Relaxed structures: In0.5Ga0.5As/In0.3125Ga0.6875As on In0.375Al0.625As(001)

Each layer is strained to the substrate's lattice, and an alloy is one quasirandom cell.

A superlattice of the two layers (As48Ga27In21), relaxed in r2SCAN:
96
Lattice="8.235 0 0 0 8.235 0 0 0 35.011" pbc="T T T"
Ga 4.109 4.145 0.725
Ga 0.009 4.155 0.705
In 0.002 8.202 0.72
Ga 4.111 8.194 0.733
As 2.056 4.146 2.067
As 6.177 4.195 2.091
As 6.069 8.144 2.203
As 2.163 8.219 2.178
Ga 6.134 6.131 3.614
In 2.102 2.103 3.676
In 6.141 2.09 3.66
In 2.09 6.143 3.72
As 8.098 6.172 5.069
As 0 2.051 5.19
As 4.248 6.07 5.191
As 4.127 2.168 5.312
Ga 4.166 4.158 6.721
In 8.192 4.151 6.709
In 4.16 8.201 6.717
In 8.182 8.19 6.714
As 2.162 4.224 8.128
As 2.053 8.123 8.239
As 6.076 4.12 8.253
As 6.171 0.006 8.366
Ga 2.095 6.138 9.647
In 2.088 2.089 9.652
Ga 6.137 2.096 9.674
Ga 6.146 6.148 9.661
As 0 6.079 10.973
As 8.125 2.161 11.079
As 4.122 6.172 11.075
As 4.22 2.053 11.181
Ga 4.152 4.146 12.488
Ga 8.186 4.157 12.479
Ga 4.161 8.196 12.506
In 8.191 8.204 12.51
As 2.053 4.11 13.768
As 2.169 0.017 13.894
As 6.166 4.222 13.92
As 6.061 8.123 14.044
In 2.107 2.11 15.435
In 2.092 6.136 15.388
In 6.131 2.096 15.457
Ga 6.124 6.128 15.473
As 8.161 6.168 16.829
As 0.011 2.056 16.956
As 4.168 6.059 16.972
As 4.109 2.184 17.101
In 0.017 4.155 18.475
Ga 4.11 4.164 18.535
In 0.017 8.188 18.467
In 4.101 8.201 18.478
As 6.101 4.214 19.949
As 2.139 4.139 20.029
As 6.18 8.143 20.015
As 2.056 8.223 20.098
Ga 2.071 2.074 21.436
In 6.166 2.076 21.438
Ga 6.166 6.165 21.414
Ga 2.071 6.167 21.453
As 4.14 6.176 22.815
As 8.215 6.163 22.799
As 0.093 2.067 22.898
As 4.026 2.059 22.915
Ga 4.119 4.148 24.22
Ga 8.234 4.146 24.22
Ga -0.001 8.202 24.223
Ga 4.118 8.203 24.222
As 2.059 4.217 25.549
As 6.163 0.004 25.625
As 6.175 4.114 25.606
As 2.07 8.135 25.569
In 2.076 2.071 27.022
Ga 6.16 2.073 27.02
Ga 2.072 6.164 26.997
Ga 6.165 6.164 27
As 0.015 6.176 28.327
As 8.136 2.052 28.445
As 4.103 6.101 28.397
As 4.215 2.146 28.519
Ga 4.12 4.164 29.917
In 0.012 4.154 29.962
In 0.012 8.192 29.972
In 4.115 8.202 29.964
As 2.181 4.113 31.447
As 6.066 4.235 31.385
As 6.178 8.116 31.523
As 2.068 0.014 31.583
Ga 2.11 2.102 32.923
In 6.147 2.098 32.874
Ga 2.099 6.143 32.874
Ga 6.138 6.132 32.912
As 0.009 6.072 34.203
As 0.085 2.167 34.307
As 4.109 6.168 34.319
As 4.054 2.055 34.424
